Relaxed surfaces of Ti12O23 (C2/m)

Miller indices refer to the conventional cell with roughly a = 10.2 Å, b = 3.8 Å, c = 21.5 Å, beta = 106.8°. A slab's termination, or an adsorbate's site, needn't be the most stable one. Unless it was free, the lattice is the bulk crystal's, which may come from another functional.

A (001) slab (23 O and 12 Ti atoms), relaxed in r2SCAN:
35
Lattice="3.7877 0 0 -1.8938 5.0578 0 0 0 34.1798" pbc="T T F"
O 1.894 1.128 7.428
O 0 3.218 8.075
Ti 1.894 2.726 8.298
O 1.894 4.665 8.858
Ti 0 5.031 8.854
O 1.894 1.799 9.811
O 0 4.606 10.91
Ti 1.894 1.293 11.761
O 0 1.685 11.813
O 1.894 3.17 12.426
Ti 0 3.533 12.469
O 1.894 0.267 13.321
O 0 3.064 14.449
Ti 0 4.823 15.236
O 0 0.207 15.352
Ti 0 2.128 16.083
O 1.894 1.707 16.221
O 0 3.887 17.09
O 0 1.01 17.959
Ti 1.894 0.588 18.097
O 1.894 2.509 18.828
Ti 0 2.951 18.944
O 0 4.711 19.731
O 0 2.449 20.859
Ti 0 4.241 21.71
O 1.894 4.604 21.754
O 1.894 1.032 22.367
Ti 0 1.424 22.419
O 0 3.168 23.27
O 0 0.918 24.369
Ti 0 2.743 25.326
O 1.894 3.109 25.322
Ti 1.894 5.049 25.881
O 0 4.556 26.105
O 0 1.588 26.751

A (001) slab with F added as an adsorbate (1 F, 69 O and 36 Ti atoms), relaxed in r2SCAN with the first 54 atoms held:
106
Lattice="-5.6815 5.0578 0 -5.6815 -5.0578 0 0 0 34.1798" pbc="T T F"
O -9.469 1.128 6.178
O -5.682 1.128 6.178
O -1.894 1.128 6.178
O -5.682 -1.84 6.824
O -7.575 3.218 6.824
O -3.788 3.218 6.824
Ti -7.575 -2.332 7.048
Ti -3.788 -2.332 7.048
Ti -5.682 2.726 7.048
O -7.575 -0.392 7.607
O -3.788 -0.392 7.607
Ti -9.469 -0.027 7.603
Ti -5.682 -0.027 7.603
Ti -1.894 -0.027 7.603
O -5.682 4.665 7.607
O -7.575 -3.259 8.561
O -3.788 -3.259 8.561
O -5.682 1.799 8.561
O -9.469 -0.452 9.66
O -5.682 -0.452 9.66
O -1.894 -0.452 9.66
Ti -9.469 1.293 10.51
Ti -5.682 1.293 10.51
Ti -1.894 1.293 10.51
O -5.682 -3.373 10.562
O -7.575 1.685 10.562
O -3.788 1.685 10.562
O -7.575 -1.888 11.175
O -3.788 -1.888 11.175
Ti -9.469 -1.525 11.219
Ti -5.682 -1.525 11.219
Ti -1.894 -1.525 11.219
O -5.682 3.17 11.175
O -9.469 0.267 12.07
O -5.682 0.267 12.07
O -1.894 0.267 12.07
O -5.682 -1.995 13.199
O -7.575 3.063 13.199
O -3.788 3.063 13.199
Ti -9.469 -0.235 13.986
Ti -5.682 -0.235 13.986
Ti -1.894 -0.235 13.986
O -5.682 -4.85 14.101
O -7.575 0.208 14.101
O -3.788 0.208 14.101
Ti -5.682 -2.929 14.834
Ti -7.575 2.129 14.834
Ti -3.788 2.129 14.834
O -7.575 -3.35 14.97
O -3.788 -3.35 14.97
O -5.682 1.708 14.97
O -9.469 -1.171 15.84
O -5.682 -1.171 15.84
O -1.894 -1.171 15.84
O -5.683 -4.047 16.71
O -3.786 1.011 16.71
O -7.575 1.097 16.716
Ti -9.487 0.583 16.828
Ti -5.664 0.583 16.828
Ti -1.894 0.629 16.893
O -7.575 -2.59 17.588
O -3.799 -2.566 17.619
O -5.67 2.492 17.619
Ti -5.658 -2.101 17.743
Ti -3.811 2.957 17.743
Ti -7.575 2.824 17.911
O -1.894 -0.405 18.42
O -9.438 -0.337 18.471
O -5.713 -0.337 18.471
O -5.69 -2.57 19.626
O -3.779 2.487 19.626
O -7.575 2.448 19.653
Ti -9.464 -0.781 20.492
Ti -5.687 -0.781 20.492
Ti -1.894 -0.804 20.543
O -3.786 -0.411 20.485
O -5.683 4.646 20.485
O -7.575 -0.418 20.566
O -1.894 1.055 21.112
Ti -5.676 -3.612 21.226
O -9.474 1.059 21.167
O -5.676 1.059 21.167
Ti -3.793 1.446 21.226
Ti -7.575 1.358 21.494
O -5.665 -1.841 22.021
O -7.575 3.226 22.048
O -3.804 3.217 22.021
O -5.728 -4.078 23.128
O -3.742 0.979 23.128
O -7.575 0.973 23.246
Ti -5.688 -2.222 24.112
O -3.778 -1.889 24.08
O -7.575 -1.826 24.096
Ti -3.781 2.836 24.112
O -5.691 3.168 24.08
Ti -7.575 2.748 24.187
Ti -5.704 -5.005 24.663
Ti -3.765 0.052 24.663
O -1.894 -0.451 24.923
O -9.517 -0.428 24.882
O -5.634 -0.428 24.882
Ti -7.575 -0.081 25.17
O -5.691 -3.39 25.507
O -3.778 1.667 25.507
O -7.575 1.698 25.633
F -7.575 -0.786 26.779

A (001) slab (69 O and 36 Ti atoms), relaxed in r2SCAN with the first 54 atoms held:
105
Lattice="-5.6815 5.0578 0 -5.6815 -5.0578 0 0 0 34.1798" pbc="T T F"
O -9.469 1.128 6.178
O -5.682 1.128 6.178
O -1.894 1.128 6.178
O -5.682 -1.84 6.824
O -7.575 3.218 6.824
O -3.788 3.218 6.824
Ti -7.575 -2.332 7.048
Ti -3.788 -2.332 7.048
Ti -5.682 2.726 7.048
O -7.575 -0.392 7.607
O -3.788 -0.392 7.607
Ti -9.469 -0.027 7.603
Ti -5.682 -0.027 7.603
Ti -1.894 -0.027 7.603
O -5.682 4.665 7.607
O -7.575 -3.259 8.561
O -3.788 -3.259 8.561
O -5.682 1.799 8.561
O -9.469 -0.452 9.66
O -5.682 -0.452 9.66
O -1.894 -0.452 9.66
Ti -9.469 1.293 10.51
Ti -5.682 1.293 10.51
Ti -1.894 1.293 10.51
O -5.682 -3.373 10.562
O -7.575 1.685 10.562
O -3.788 1.685 10.562
O -7.575 -1.888 11.175
O -3.788 -1.888 11.175
Ti -9.469 -1.525 11.219
Ti -5.682 -1.525 11.219
Ti -1.894 -1.525 11.219
O -5.682 3.17 11.175
O -9.469 0.267 12.07
O -5.682 0.267 12.07
O -1.894 0.267 12.07
O -5.682 -1.995 13.199
O -7.575 3.063 13.199
O -3.788 3.063 13.199
Ti -9.469 -0.235 13.986
Ti -5.682 -0.235 13.986
Ti -1.894 -0.235 13.986
O -5.682 -4.85 14.101
O -7.575 0.208 14.101
O -3.788 0.208 14.101
Ti -5.682 -2.929 14.834
Ti -7.575 2.129 14.834
Ti -3.788 2.129 14.834
O -7.575 -3.35 14.97
O -3.788 -3.35 14.97
O -5.682 1.708 14.97
O -9.469 -1.171 15.84
O -5.682 -1.171 15.84
O -1.894 -1.171 15.84
O -5.681 -4.046 16.71
O -7.575 1.013 16.71
O -3.788 1.012 16.71
Ti -9.469 0.59 16.846
Ti -5.681 0.59 16.846
Ti -1.894 0.591 16.846
O -7.575 -2.548 17.578
O -3.788 -2.546 17.579
O -5.682 2.511 17.579
Ti -5.681 -2.104 17.696
Ti -7.575 2.954 17.695
Ti -3.788 2.954 17.696
O -9.468 -0.343 18.481
O -5.682 -0.343 18.481
O -1.894 -0.343 18.48
O -5.682 -2.602 19.612
O -7.575 2.456 19.611
O -3.788 2.456 19.612
Ti -9.469 -0.808 20.461
Ti -5.682 -0.808 20.461
Ti -1.894 -0.807 20.461
O -7.575 -0.445 20.506
O -3.788 -0.445 20.505
O -5.681 4.613 20.505
O -9.469 1.04 21.12
O -5.682 1.04 21.12
O -1.894 1.04 21.12
Ti -5.681 -3.625 21.173
Ti -7.575 1.433 21.171
Ti -3.788 1.432 21.173
O -5.681 -1.88 22.021
O -7.575 3.179 22.02
O -3.788 3.178 22.021
O -5.682 -4.128 23.122
O -7.575 0.93 23.123
O -3.787 0.929 23.122
Ti -5.681 -2.302 24.078
O -7.575 -1.935 24.074
O -3.788 -1.935 24.074
Ti -7.575 2.756 24.079
Ti -3.788 2.756 24.078
O -5.682 3.122 24.074
Ti -5.682 -5.054 24.636
Ti -7.575 0.004 24.636
Ti -3.787 0.004 24.636
O -9.469 -0.489 24.859
O -5.681 -0.489 24.859
O -1.894 -0.489 24.86
O -5.681 -3.456 25.505
O -7.575 1.602 25.505
O -3.788 1.602 25.505
